Relaxed crystal structures

Y7MoNi8Bi8 (F-43m), relaxed in r2SCAN:
{"group": "F-43m", "cell": {"a": 12.829}, "sites": [["Y", "4a", 0, 0, 0], ["Y", "24g", 0.0006, 0.25, 0.25], ["Mo", "4b", 0.5, 0.5, 0.5], ["Ni", "16e", 0.1252, 0.1252, 0.1252], ["Ni", "16e", 0.6188, 0.6188, 0.6188], ["Bi", "4c", 0.25, 0.25, 0.25], ["Bi", "4d", 0.75, 0.75, 0.75], ["Bi", "24f", 0.253, 0, 0]]}

Y7MoNi8Bi8 (F-43m), relaxed in HSEsol:
{"group": "F-43m", "cell": {"a": 12.651}, "sites": [["Y", "4a", 0, 0, 0], ["Y", "24g", 0.0002, 0.25, 0.25], ["Mo", "4b", 0.5, 0.5, 0.5], ["Ni", "16e", 0.1251, 0.1251, 0.1251], ["Ni", "16e", 0.6207, 0.6207, 0.6207], ["Bi", "4c", 0.25, 0.25, 0.25], ["Bi", "4d", 0.75, 0.75, 0.75], ["Bi", "24f", 0.254, 0, 0]]}

Y8CrNi8Bi7 (F-43m), relaxed in r2SCAN:
{"group": "F-43m", "cell": {"a": 12.884}, "sites": [["Y", "4a", 0, 0, 0], ["Y", "4b", 0.5, 0.5, 0.5], ["Y", "24g", 0.0017, 0.25, 0.25], ["Cr", "4c", 0.25, 0.25, 0.25], ["Ni", "16e", 0.127, 0.127, 0.127], ["Ni", "16e", 0.6246, 0.6246, 0.6246], ["Bi", "4d", 0.75, 0.75, 0.75], ["Bi", "24f", 0.2512, 0, 0]]}

Y8VNi7Bi8 (F-43m), relaxed in r2SCAN:
{"group": "F-43m", "cell": {"a": 13.01}, "sites": [["Y", "16e", 0.13, 0.13, 0.13], ["Y", "16e", 0.6259, 0.6259, 0.6259], ["V", "4a", 0, 0, 0], ["Ni", "4b", 0.5, 0.5, 0.5], ["Ni", "24g", 0.0007, 0.25, 0.25], ["Bi", "16e", 0.3767, 0.3767, 0.3767], ["Bi", "16e", 0.8735, 0.8735, 0.8735]]}

Y8FeNi7Bi8 (F-43m), relaxed in r2SCAN:
{"group": "F-43m", "cell": {"a": 12.945}, "sites": [["Y", "16e", 0.1291, 0.1291, 0.1291], ["Y", "16e", 0.6263, 0.6263, 0.6263], ["Fe", "4a", 0, 0, 0], ["Ni", "4b", 0.5, 0.5, 0.5], ["Ni", "24g", 0.0001, 0.25, 0.25], ["Bi", "16e", 0.3766, 0.3766, 0.3766], ["Bi", "16e", 0.8765, 0.8765, 0.8765]]}

Y8CoNi8Bi7 (F-43m), relaxed in r2SCAN:
{"group": "F-43m", "cell": {"a": 12.845}, "sites": [["Y", "4a", 0, 0, 0], ["Y", "4b", 0.5, 0.5, 0.5], ["Y", "24g", 0.0047, 0.25, 0.25], ["Co", "4c", 0.25, 0.25, 0.25], ["Ni", "16e", 0.1272, 0.1272, 0.1272], ["Ni", "16e", 0.6248, 0.6248, 0.6248], ["Bi", "4d", 0.75, 0.75, 0.75], ["Bi", "24f", 0.2514, 0, 0]]}

Y8Ni8CuBi7 (F-43m), relaxed in r2SCAN:
{"group": "F-43m", "cell": {"a": 12.847}, "sites": [["Y", "4a", 0, 0, 0], ["Y", "4b", 0.5, 0.5, 0.5], ["Y", "24g", 0.005, 0.25, 0.25], ["Ni", "16e", 0.1235, 0.1235, 0.1235], ["Ni", "16e", 0.6248, 0.6248, 0.6248], ["Cu", "4c", 0.25, 0.25, 0.25], ["Bi", "4d", 0.75, 0.75, 0.75], ["Bi", "24f", 0.2518, 0, 0]]}
